Relaxed structures: amorphous SiO2/HfO2 with an oxide layer of 50% Ca and 50% Mo

Each slab has the added oxide between SiO2 below and HfO2 above. Learned potentials melted, quenched and relaxed it. DFT then relaxed only its middle, for up to 12 steps.

A slab (Ca4Hf24Mo4O112Si24), relaxed in r2SCAN:
168
Lattice="10.5 0 0 0 10.5 0 0 0 30" pbc="T T F"
O 4.05 3.231 5.415
O 6.595 4.036 5.487
O 1.349 4.02 5.667
O 7.47 6.649 5.678
O 6.12 1.372 5.824
O 5.039 7.69 5.833
O 3.249 5.728 5.898
Si 5.555 2.891 6
O 6.96 9.418 6.035
Si 2.902 4.169 6.147
O 9.084 4.483 6.086
Si 7.578 5.099 6.252
Si 6.583 7.89 6.314
O 8.576 0.774 6.506
Si 0.034 3.964 6.652
Si 3.808 7.034 6.662
Si 7.029 0.372 6.761
O 2.605 8.134 6.771
O 0.008 2.388 7.04
O 0.534 10.145 7.004
Si 9.966 0.881 7.316
O 5.448 2.96 7.606
O 2.979 3.756 7.739
Si 1.488 8.949 7.657
O 0.316 5.029 7.843
O 6.995 5.216 7.787
O 6.71 7.757 7.939
O 4.504 6.445 8.036
O 0.514 7.755 8.213
O 6.599 0.377 8.385
Si 6.077 6.374 8.505
Si 4.164 3.02 8.563
O 2.411 9.719 8.743
O 9.461 0.794 8.846
Si 0.559 6.25 8.854
O 3.743 1.508 8.971
O 2.093 6.039 9.465
Si 2.617 0.561 9.659
O 4.16 4.045 9.841
O 1.383 1.578 9.933
Si 6.826 0.12 9.962
O 10.003 5.996 10.029
O 6.204 6.162 10.061
Si 9.191 1.43 10.293
Si 2.955 5.042 10.422
O 7.567 1.494 10.537
O 7.781 9.398 10.457
O 9.862 2.874 10.559
O 5.452 10.439 10.731
Si 0.916 2.683 11.049
O 1.881 3.957 11.023
O 2.968 0.073 11.146
O 9.921 8.149 11.345
O 9.729 0.331 11.365
Si 9.655 6.554 11.506
Si 6.598 5.746 11.585
Si 8.97 9.407 11.598
O 3.662 5.785 11.676
O 8.142 6.164 11.834
Si 4.376 0.191 11.923
O 6.238 4.285 12.064
O 5.765 6.915 12.432
O 0.839 2.21 12.59
O 4.652 1.546 12.691
O 0.088 5.972 12.68
O 2.215 7.47 12.83
O 4.386 9.29 12.807
Mo 4.062 7.483 12.871
Ca 6.846 2.102 13.095
Ca 4.269 3.874 13.094
O 8.479 9.344 13.119
O 8.852 3.002 13.583
Si 1.234 6.453 13.739
Si 10.23 2.189 13.796
O 2.084 5.114 14.15
O 10.008 0.67 14.282
O 4.184 7.136 14.512
Si 8.723 10.157 14.535
O 7.368 0.476 14.771
O 6.261 3.58 14.794
O 0.427 3.156 14.923
O 0.748 7.333 14.974
O 3.668 3.399 15.249
Hf 8.193 4.075 15.367
O 9.183 5.739 15.645
Mo 1.947 3.798 15.702
O 6.653 7.489 15.707
O 9.046 9.145 15.769
Hf 9.83 7.373 16.435
O 8.734 2.649 16.506
Hf 5.284 3.695 16.616
O 4.433 5.701 16.576
Mo 5.231 7.337 16.641
O 4.534 8.957 16.623
O 1.982 2.384 16.811
Ca 6.732 10.314 16.818
O 1.62 5.049 16.872
O 6.944 4.79 16.973
O 6.139 2.005 17.299
O 0.755 7.365 17.937
Hf 7.894 2.475 18.289
O 8.685 7.193 18.272
O 5.987 7.286 18.343
O 3.943 3.712 18.377
O 8.355 0.527 18.482
O 8.998 4.305 18.538
Ca 2.084 9.322 18.511
O 3.744 0.587 18.647
O 3.333 7.396 18.622
Hf 2.317 2.246 18.834
Hf 1.978 5.882 18.806
Hf 7.365 5.668 18.853
O 0.841 1.024 19.1
O 6.611 3.763 19.308
O 1.275 3.884 19.265
O 5.754 9.462 19.83
O 0.416 9.187 19.922
Hf 9.639 0.315 20.02
Hf 9.751 7.623 19.988
Hf 4.655 7.453 20.076
Mo 4.683 0.31 20.175
Hf 4.843 3.939 20.181
Hf 10.008 4.212 20.184
O 0.576 6.054 20.222
O 5.711 1.728 20.328
O 5.827 5.822 20.302
O 8.965 2.328 20.393
O 3.332 5.666 20.492
O 3.278 2.3 20.63
O 8.55 5.766 20.59
O 8.497 9.17 20.622
O 3.376 9.309 20.623
O 4.467 0.492 22.233
O 9.716 0.493 22.226
O 4.464 3.988 22.233
O 9.714 3.989 22.228
O 4.462 7.486 22.227
O 9.711 7.488 22.221
O 1.937 0.491 22.427
O 7.184 0.487 22.423
O 1.934 3.989 22.427
O 7.183 3.986 22.426
O 1.931 7.489 22.416
O 7.182 7.488 22.416
Hf 3.051 2.241 22.717
Hf 8.3 2.238 22.71
Hf 3.048 5.741 22.711
Hf 8.298 5.738 22.705
Hf 3.048 9.238 22.709
Hf 8.298 9.238 22.703
Hf 0.461 0.488 23.814
Hf 5.712 0.485 23.818
Hf 0.459 3.989 23.816
Hf 5.712 3.987 23.819
Hf 0.459 7.488 23.808
Hf 5.711 7.486 23.811
O 1.605 2.239 24.241
O 4.414 2.241 24.197
O 6.857 2.235 24.237
O 9.662 2.241 24.188
O 1.604 5.741 24.235
O 4.412 5.741 24.188
O 6.856 5.739 24.233
O 9.661 5.744 24.184
O 1.606 9.236 24.233
O 4.414 9.237 24.183
O 6.857 9.234 24.233
O 9.663 9.239 24.178

A slab (Ca4Hf24Mo4O112Si24), relaxed in r2SCAN:
168
Lattice="10.5 0 0 0 10.5 0 0 0 30" pbc="T T F"
O 5.556 5.339 5.435
O 2.915 6.08 5.462
O 3.831 10.454 5.475
O 4.749 7.971 5.556
O 6.627 9.704 5.579
O 1.243 9.675 5.709
Si 4.431 6.442 5.941
O 7.293 3.114 5.987
O 9.223 9.119 5.977
Si 5.069 9.499 6.014
O 1.045 4.351 6.096
O 0.517 7.113 6.094
Si 2.395 0.167 6.273
O 1.891 1.73 6.328
O 9.864 2.401 6.399
Si 6.113 4.17 6.434
Si 1.555 5.878 6.351
Si 0.204 8.68 6.486
Si 7.862 9.688 6.655
Si 0.844 2.901 6.832
O 4.822 3.277 6.906
Si 8.362 2.306 6.965
O 8.015 0.734 7.144
O 4.457 6.346 7.555
O 5.171 9.845 7.613
O 6.718 4.893 7.772
O 2.683 10.059 7.76
O 1.917 5.953 7.933
O 7.599 8.615 7.87
O 0.293 8.938 8.093
O 8.348 3.036 8.436
O 0.941 3.118 8.446
Si 4.509 2.993 8.486
Si 3.371 5.82 8.617
Si 4.021 10.445 8.595
O 3.85 1.557 8.684
Si 9.009 8.779 8.863
Si 7.117 3.914 9.016
O 3.652 4.265 9.035
O 5.909 2.872 9.284
O 10.085 5.063 9.529
O 9.056 7.383 9.63
Si 0.773 3.993 9.847
O 9.172 10.034 9.773
O 3.402 6.782 9.874
O 3.825 9.842 10.076
Ca 1.242 9.339 10.213
O 7.26 4.747 10.369
Si 9.9 6.341 10.503
O 1.872 4.897 10.634
O 0.226 2.937 10.98
O 0.799 7.069 10.967
Si 2.42 6.506 11.174
Ca 9.198 1.033 11.402
O 2.837 8.129 11.742
Si 3.96 9.317 11.676
O 0.756 0.101 11.83
O 9.01 5.861 11.776
O 5.542 8.961 11.848
Si 7.859 4.697 11.871
O 3.421 5.819 12.364
O 8.063 3.291 12.502
Si 0.598 3.018 12.615
O 7.533 0.222 12.717
O 3.49 10.426 12.728
O 4.954 3.415 12.764
O 2.111 2.571 12.885
O 6.78 5.602 12.941
Si 6.709 9.387 12.93
O 7.76 8.089 12.996
O 0.337 4.538 13.068
Mo 4.806 5.019 13.228
Hf 1.738 0.644 13.426
O 10.19 1.926 13.386
Si 7.674 6.76 13.885
O 1.136 6.723 14.182
Si 0.119 5.49 14.316
Ca 8.094 1.723 14.414
O 9.005 5.999 14.413
O 1.01 9.348 14.381
O 5.938 9.412 14.359
O 4.426 5.021 14.865
O 6.715 7.029 15.146
O 1.49 1.253 15.468
Mo 1.158 8.11 15.589
O 0.304 4.766 15.744
Si 6.05 8.463 15.659
O 4.293 2.52 15.977
O 10.056 7.735 16.113
O 4.535 8.099 16.137
O 9.029 0.573 16.181
Ca 2.036 3.16 16.544
O 2.338 6.788 16.529
O 6.742 1.686 16.555
O 6.911 9.181 16.762
Hf 0.33 0.487 16.901
O 1.599 9.268 16.92
Hf 9.522 5.828 17.081
O 8.337 4.321 17.335
Mo 5.179 2.109 17.408
Mo 3.698 7.311 17.651
Hf 7.779 0.141 17.814
O 8.256 7.086 17.915
O 0.411 2.132 17.975
O 5.19 6.406 17.991
O 3.38 2.2 18.273
O 5.51 0.507 18.385
O 9.741 9.877 18.398
O 5.702 3.533 18.456
O 0.168 5.686 18.598
O 3.68 8.797 18.605
O 8.256 1.869 18.916
Hf 7.689 3.767 19.044
O 3.003 6.022 19.069
O 6.995 9.303 19.506
Hf 7.654 7.412 19.646
Hf 10.21 2.143 19.942
O 6.888 5.518 19.886
Hf 4.886 5.602 20
Hf 5.07 9.556 19.985
O 1.375 0.723 20.066
Hf 2.836 2.216 20.141
O 1.352 3.605 20.19
Hf 1.219 5.808 20.198
Hf 0.263 9.427 20.164
O 1.405 7.767 20.278
O 9.136 3.854 20.478
O 4.855 7.552 20.544
O 3.998 3.951 20.65
O 9.292 7.736 20.603
O 9.428 0.439 20.729
O 4.041 0.592 20.664
O 0.148 2.282 22.259
O 5.398 2.282 22.257
O 0.149 5.782 22.261
O 5.399 5.784 22.259
O 0.152 9.277 22.264
O 5.399 9.28 22.26
O 2.871 2.29 22.453
O 8.12 2.281 22.451
O 2.87 5.793 22.455
O 8.121 5.785 22.455
O 2.871 9.287 22.454
O 8.123 9.282 22.454
Hf 3.986 0.538 22.741
Hf 9.237 0.533 22.742
Hf 3.986 4.041 22.741
Hf 9.236 4.033 22.742
Hf 3.988 7.539 22.743
Hf 9.24 7.534 22.747
Hf 1.401 2.288 23.843
Hf 6.649 2.281 23.842
Hf 1.401 5.789 23.847
Hf 6.651 5.783 23.844
Hf 1.403 9.286 23.848
Hf 6.652 9.282 23.844
O 0.105 0.538 24.217
O 5.354 0.536 24.216
O 0.105 4.039 24.217
O 5.355 4.037 24.215
O 0.109 7.533 24.222
O 5.359 7.534 24.217
O 2.547 0.54 24.266
O 7.796 0.532 24.266
O 2.547 4.04 24.267
O 7.796 4.03 24.265
O 2.553 7.541 24.274
O 7.801 7.534 24.272

A slab (Ca4Hf24Mo4O112Si24), relaxed in r2SCAN:
168
Lattice="10.5 0 0 0 10.5 0 0 0 30" pbc="T T F"
O 7.792 6.409 5.425
O 9.318 0.576 5.538
O 5.131 6.697 5.532
O 4.4 3.028 5.615
O 6.5 4.325 5.577
O 0.735 9.336 5.562
O 9.634 3.344 5.708
O 1.735 3.892 5.8
O 2.828 7.731 5.822
O 7.236 1.981 5.863
O 10.344 5.91 5.915
Si 6.416 5.857 5.999
Si 8.843 1.992 6.198
Si 5.953 2.95 6.179
O 9.013 8.357 6.178
Si 0.259 4.372 6.319
Si 9.833 9.723 6.274
Si 9.035 6.769 6.38
Si 2.049 9.017 6.419
Si 3.193 3.701 6.528
O 2.794 10.474 6.527
Si 3.943 6.858 6.635
O 3.531 5.275 7.009
O 3.059 2.506 7.65
O 6.294 5.914 7.628
O 9.304 1.963 7.767
O 5.747 2.725 7.768
Si 2.815 0.906 7.88
O 0.318 4.396 7.946
O 4.352 7.884 7.871
O 1.593 8.544 7.902
O 9.842 10.011 7.874
O 8.743 6.346 7.953
Si 10.226 0.905 8.601
O 1.346 0.961 8.57
Si 7.461 5.685 8.73
O 3.918 0.04 8.765
O 7.516 4.09 9.047
Si 4.23 8.96 9.125
Si 6.359 2.947 9.221
O 1.276 6.428 9.346
Si 0.7 4.939 9.385
Si 1.49 8.027 9.447
O 7.175 1.601 9.577
O 1.792 3.977 10.037
O 9.693 0.856 10.135
O 3.065 8.258 10.058
O 5.562 9.055 10.092
O 7.365 6.436 10.19
O 5.209 3.202 10.313
O 9.829 4.765 10.255
O 0.453 8.73 10.361
Si 8.251 1.296 10.719
O 4.968 0.799 11.322
Si 5.946 10.047 11.353
O 7.571 10.47 11.428
Si 4.571 2.371 11.629
O 8.565 2.594 11.624
Si 9.525 3.942 11.618
O 2.949 2.473 11.688
Si 2.026 3.82 11.655
Si 7.415 6.213 11.807
Ca 9.783 9.271 12.033
Ca 3.822 6.883 12.103
O 0.464 3.579 12.249
O 8.396 4.945 12.287
O 2.721 5.104 12.256
O 5.983 5.989 12.449
O 8.195 7.426 12.676
O 5.72 9.199 12.724
O 5.238 2.848 12.951
O 1.754 7.846 13.216
O 10.027 0.152 13.627
Ca 6.682 4.064 13.729
O 0.652 5.653 14.396
Si 8.186 7.332 14.351
O 6.288 0.863 14.514
Mo 5.789 9.686 14.603
Mo 0.96 7.281 14.654
O 9.656 7.915 14.759
O 6.999 8.267 14.918
O 4.148 9.417 14.853
O 7.917 5.868 14.988
Si 10.291 0.568 15.117
O 0.157 2.123 15.396
O 7.342 3.163 15.739
O 0.95 10.113 15.858
O 8.894 0.325 16.049
O 2.126 7.296 16.036
Hf 7.286 1.31 16.479
Hf 7.99 4.82 16.735
O 6.128 10.088 16.65
O 2.521 1.534 16.85
O 2.053 4.518 16.859
O 4.785 5.058 17.034
Hf 0.955 2.845 17.052
O 9.75 4.177 17.183
O 3.542 9.582 17.325
Mo 2.017 10.398 17.464
Hf 2.666 6.143 17.621
O 0.328 1.142 18.12
O 6.852 3.803 18.229
O 8.43 6.147 18.16
O 0.895 8.972 18.188
Hf 5.499 9.034 18.305
Ca 9.161 9.965 18.34
O 7.763 1.414 18.43
O 4.268 7.4 18.453
O 4.375 2.595 18.578
Mo 5.042 4.244 18.555
O 1.092 6.471 18.845
O 7.329 8.389 18.752
Hf 10.153 5.062 19.031
O 0.714 3.43 19.14
O 2.462 0.362 19.356
O 3.481 5.053 19.356
O 5.161 10.296 19.674
O 5.88 5.401 19.86
Hf 7.715 2.769 19.988
Hf 7.629 6.754 20.038
Hf 0.759 8.329 20.083
Hf 0.739 1.48 20.172
O 8.561 4.676 20.172
Hf 4.138 1.348 20.288
O 10.408 10.093 20.277
Hf 4.247 6.681 20.394
O 9.492 7.423 20.552
O 5.88 2.513 20.735
O 9.425 2.229 20.778
O 5.913 7.705 20.794
O 2.587 7.828 20.783
O 2.475 2.355 20.865
O 0.708 1.149 22.44
O 4.206 1.15 22.44
O 7.707 1.151 22.442
O 0.708 6.401 22.432
O 4.209 6.402 22.432
O 7.71 6.401 22.433
O 0.709 3.676 22.63
O 4.205 3.676 22.627
O 7.707 3.677 22.629
O 0.708 8.928 22.63
O 4.213 8.929 22.629
O 7.711 8.93 22.626
Hf 2.456 2.559 22.922
Hf 5.956 2.562 22.919
Hf 9.457 2.561 22.921
Hf 2.461 7.813 22.912
Hf 5.961 7.813 22.913
Hf 9.459 7.812 22.915
Hf 0.71 5.148 24.017
Hf 4.207 5.149 24.015
Hf 7.708 5.149 24.017
Hf 0.709 10.396 24.023
Hf 4.211 10.396 24.023
Hf 7.71 10.397 24.023
O 2.456 1.189 24.398
O 5.954 1.193 24.396
O 9.46 1.191 24.396
O 2.459 3.999 24.447
O 5.956 4.003 24.441
O 9.457 4.001 24.444
O 2.457 6.441 24.385
O 5.958 6.444 24.387
O 9.461 6.442 24.389
O 2.461 9.247 24.442
O 5.963 9.25 24.445
O 9.457 9.248 24.448

A slab (Ca4Hf24Mo4O112Si24), relaxed in r2SCAN:
168
Lattice="10.5 0 0 0 10.5 0 0 0 30" pbc="T T F"
O 3.676 7.601 5.413
O 3.082 10.198 5.546
O 5.307 5.463 5.628
O 2.122 2.226 5.709
O 2.661 4.949 5.703
O 0.123 4.007 5.904
O 5.762 9.239 5.919
Si 3.829 6.07 6.01
O 0.396 0.261 6.137
Si 4.127 9.036 6.092
O 7.866 4.524 6.162
O 7.292 7.121 6.153
O 8.358 9.813 6.216
Si 1.979 0.696 6.285
O 8.884 2.026 6.262
Si 1.704 3.715 6.266
Si 6.698 5.622 6.509
Si 9.169 3.607 6.587
Si 7.172 8.71 6.585
Si 9.377 0.523 6.715
O 3.804 6.419 7.592
O 4.008 9.13 7.708
O 2.336 0.606 7.88
O 1.901 3.538 7.868
O 6.119 5.39 8.06
O 9.402 3.874 8.172
O 7.287 8.563 8.219
O 9.405 0.626 8.342
O 8.967 6.445 8.456
Si 3.455 10.267 8.704
Si 4.685 5.792 8.784
Si 9.754 5.168 9.077
O 0.86 5.498 9.129
Si 8.414 7.812 9.13
O 4.608 0.813 9.226
Si 2.042 4.357 9.262
O 3.631 4.685 9.391
O 9.612 8.835 9.551
Si 9.584 10.463 9.773
O 4.993 6.739 10.044
O 2.969 9.487 10.072
O 0.391 0.622 10.45
O 9.109 4.795 10.501
O 7.667 7.319 10.453
O 8.368 0.343 10.747
O 1.608 3.661 10.661
Si 5.093 0.882 10.793
O 5.815 2.288 11.12
O 6.072 10.147 11.227
Si 4.929 6.258 11.589
O 3.78 0.752 11.735
O 5.51 4.753 11.731
Si 3.126 9.729 11.72
Si 7.564 7.334 12.033
Si 7.51 10.349 12.027
Si 0.637 0.659 12.061
Si 8.846 4.627 12.068
O 3.415 6.255 12.079
Si 1.233 3.54 12.231
Si 6.056 3.359 12.295
O 1.598 9.865 12.321
O 6.008 7.142 12.442
O 7.689 3.545 12.479
O 1.391 1.991 12.561
O 8.46 6.112 12.62
O 7.984 8.808 12.575
O 10.191 3.95 12.658
O 3.939 8.789 12.673
O 9.851 0.442 12.954
O 2.138 4.406 13.227
O 7.198 0.659 13.355
Si 2.614 5.938 13.443
O 5.382 2.973 13.735
O 1.505 7.03 13.844
Ca 0.079 8.895 13.91
Ca 5.615 8.952 14.079
Ca 8.72 1.992 14.304
O 3.519 6.085 14.796
O 9.476 7.249 14.907
O 2.829 1.923 15.076
O 6.711 7.167 15.141
Mo 4.538 2.021 15.171
O 8.265 4.629 15.201
O 2.162 9.194 15.154
O 5.018 0.362 15.259
O 9.933 0.015 15.523
Mo 8.187 6.334 15.629
Mo 2.552 7.545 15.673
O 3.963 7.866 16.668
Ca 2.071 0.32 16.774
O 8.253 1.866 16.815
O 4.811 2.632 16.796
O 1.215 7.234 16.796
Mo 9.413 0.425 17.143
O 0.381 1.796 17.286
O 8.431 6.573 17.415
O 8.287 9.583 17.517
O 0.304 9.935 18.157
O 2.801 1.409 18.593
O 2.763 9.219 18.639
Hf 7.882 2.799 18.703
O 9.713 3.866 18.724
O 6.179 3.968 18.652
O 6.033 6.661 18.662
O 5.972 9.167 18.691
O 2.667 3.864 18.783
O 2.731 6.653 18.766
Hf 1.086 7.921 18.831
Hf 7.694 7.908 18.783
Hf 1.015 2.621 19
Hf 4.497 2.608 19.03
Hf 4.389 7.79 19.004
O 6.337 1.496 19.078
O 9.002 1.161 19.24
O 9.63 8.17 19.339
O 0.759 6.293 20.11
Hf 2.673 0.027 20.212
Hf 2.642 5.255 20.23
Hf 6.152 5.275 20.198
Hf 9.822 10.091 20.186
Hf 6.022 10.4 20.242
O 0.912 1.089 20.339
Hf 9.622 5.141 20.294
O 7.964 6.339 20.252
O 4.363 1.144 20.509
O 4.417 6.369 20.545
O 7.837 9.362 20.614
O 7.913 3.744 20.658
O 4.466 3.842 20.665
O 0.907 3.851 20.742
O 1.113 9.041 20.684
O 4.386 9.084 20.693
O 6.178 10.237 22.347
O 9.669 10.237 22.349
O 2.68 4.986 22.357
O 6.182 4.989 22.359
O 9.671 4.987 22.361
O 2.678 10.235 22.353
O 2.683 2.458 22.546
O 9.678 2.461 22.549
O 2.681 7.707 22.549
O 9.68 7.707 22.549
O 6.179 2.46 22.551
O 6.184 7.707 22.552
Hf 0.931 3.574 22.838
Hf 4.431 3.574 22.84
Hf 7.929 3.577 22.843
Hf 0.93 8.822 22.834
Hf 4.433 8.821 22.833
Hf 7.931 8.823 22.833
Hf 2.68 0.985 23.936
Hf 6.179 0.983 23.936
Hf 9.677 0.986 23.935
Hf 2.682 6.237 23.941
Hf 6.183 6.236 23.945
Hf 9.68 6.237 23.945
O 0.932 4.94 24.313
O 4.431 4.939 24.315
O 7.928 4.94 24.323
O 0.923 10.19 24.306
O 4.433 10.187 24.306
O 7.926 10.19 24.307
O 0.931 2.13 24.358
O 4.428 2.129 24.365
O 7.929 2.132 24.365
O 0.931 7.383 24.363
O 4.431 7.382 24.363
O 7.933 7.385 24.367

A slab (Ca4Hf24Mo4O112Si24), relaxed in r2SCAN:
168
Lattice="10.5 0 0 0 10.5 0 0 0 30" pbc="T T F"
O 2.317 4.683 5.297
O 4.77 3.497 5.49
O 10.159 4.002 5.459
O 4.715 6.122 5.567
O 7.372 3.883 5.849
Si 3.841 4.795 5.889
O 1.594 2.268 6.071
Si 1.159 3.825 6.085
O 6.919 7.622 6.101
O 6.469 1.469 6.322
O 2.811 0.039 6.443
Si 6.066 3.047 6.373
Si 8.874 3.632 6.411
O 8.157 9.908 6.444
Si 5.41 7.195 6.577
O 4.389 8.449 6.645
O 8.982 2.022 6.704
O 9.612 7.793 6.857
Si 7.846 0.887 7
Si 8.081 8.376 6.985
Si 2.26 1.358 7.219
Si 3.17 9.232 7.336
O 3.602 4.779 7.488
O 1.856 8.238 7.503
O 1.033 4.197 7.672
O 8.996 4.578 7.733
O 5.712 3.369 7.945
O 3.384 2.216 8.032
Si 0.318 7.854 7.978
O 5.585 6.609 8.092
O 1.217 0.791 8.322
Si 4.162 3.597 8.431
O 7.567 8.204 8.544
O 7.768 0.681 8.585
Si 10.361 4.846 8.586
O 3.718 9.927 8.713
O 0.245 6.421 8.752
O 10.392 9.069 8.955
Si 6.496 7.285 9.294
Si 0.583 10.445 9.523
O 3.581 3.785 9.907
Si 8.283 1.034 10.068
O 10.268 4.278 10.054
O 9.881 0.785 10.242
O 6.997 6.114 10.292
Si 3.401 9.684 10.312
O 5.934 8.407 10.351
O 1.847 10.147 10.548
O 7.769 2.486 10.623
O 4.657 0.068 10.905
O 7.505 10.423 10.941
O 3.525 8.21 11.055
Si 6.059 9.774 11.194
Si 3.884 4.083 11.443
O 5.452 3.747 11.458
O 3.416 5.618 11.615
Si 6.898 3.167 11.812
Ca 9.945 5.149 11.945
Si 7.037 6.165 11.946
Si 3.983 7.044 12.121
O 0.607 7.301 12.13
O 7.563 4.586 12.323
O 5.56 6.717 12.42
O 8.243 7.011 12.531
O 3.176 3.255 12.646
O 6.12 9.798 12.841
O 6.669 2.018 12.937
O 9.942 2.904 12.997
O 4.245 1.048 13.538
O 3.174 7.383 13.506
Si 5.843 0.744 13.583
Mo 1.317 7.023 13.676
Ca 8.815 8.71 13.835
O 0.902 5.352 13.929
O 9.833 0.374 13.982
Si 3.371 2.342 13.988
Mo 10.438 1.945 14.306
O 1.779 1.916 14.374
O 0.375 8.034 14.748
O 6.472 0.684 15.05
O 4.034 2.946 15.313
O 5.933 6.145 15.299
O 4.734 9.204 15.3
O 7.535 8.931 15.709
O 9.536 2.644 15.806
Mo 6.018 9.508 16.342
Ca 6.194 2.478 16.36
O 3.443 5.899 16.395
Mo 5.109 6.107 16.774
Ca 3.035 3.596 17.247
Si 10.338 2.681 17.29
O 0.808 3.977 17.291
O 5.783 0.528 17.405
O 0.507 1.215 17.356
O 5.614 4.417 17.36
O 5.65 7.865 17.415
O 9.501 2.927 18.665
O 4.404 2.6 19.009
O 4.544 6.078 19.042
O 9.817 6.132 19.146
O 9.867 9.436 19.117
O 6.933 2.553 19.155
O 1.818 6.071 19.178
O 1.86 9.46 19.176
O 7.076 9.531 19.239
Hf 0.649 0.591 19.319
O 1.678 2.574 19.305
O 7.014 6.045 19.273
O 4.591 9.532 19.276
Hf 0.521 4.443 19.437
Hf 5.735 0.768 19.512
Hf 5.759 4.31 19.521
Hf 0.502 7.779 19.585
Hf 5.775 7.83 19.591
O 9.578 0.93 20.605
Hf 8.375 2.583 20.616
Hf 3.128 2.552 20.701
Hf 3.176 6.052 20.691
Hf 8.436 6.058 20.694
Hf 3.197 9.546 20.724
Hf 8.468 9.577 20.662
O 4.311 0.863 20.949
O 4.308 4.311 20.924
O 9.562 4.252 20.861
O 4.322 7.748 21.007
O 9.587 7.809 21.018
O 1.802 0.738 21.108
O 7.077 0.819 21.132
O 7.048 4.27 21.147
O 1.783 4.366 21.136
O 1.796 7.79 21.162
O 7.087 7.817 21.171
O 2.957 2.555 22.821
O 8.208 2.553 22.824
O 2.953 6.063 22.819
O 8.204 6.052 22.823
O 8.21 9.547 22.825
O 2.959 9.554 22.817
O 0.432 2.556 23.013
O 5.684 2.554 23.018
O 0.428 6.056 23.012
O 5.679 6.054 23.015
O 0.433 9.555 23.012
O 5.684 9.553 23.017
Hf 1.549 0.805 23.302
Hf 6.799 0.803 23.31
Hf 1.546 4.307 23.303
Hf 6.796 4.306 23.309
Hf 1.548 7.805 23.301
Hf 6.798 7.804 23.308
Hf 4.212 2.553 24.405
Hf 9.464 2.553 24.405
Hf 4.209 6.055 24.403
Hf 9.462 6.054 24.405
Hf 4.212 9.552 24.402
Hf 9.467 9.551 24.404
O 0.113 0.802 24.825
O 2.921 0.806 24.774
O 5.361 0.803 24.831
O 8.173 0.805 24.78
O 0.111 4.304 24.828
O 2.917 4.309 24.774
O 5.357 4.304 24.831
O 8.171 4.306 24.779
O 0.113 7.804 24.828
O 2.919 7.81 24.774
O 5.36 7.802 24.83
O 8.171 7.803 24.781
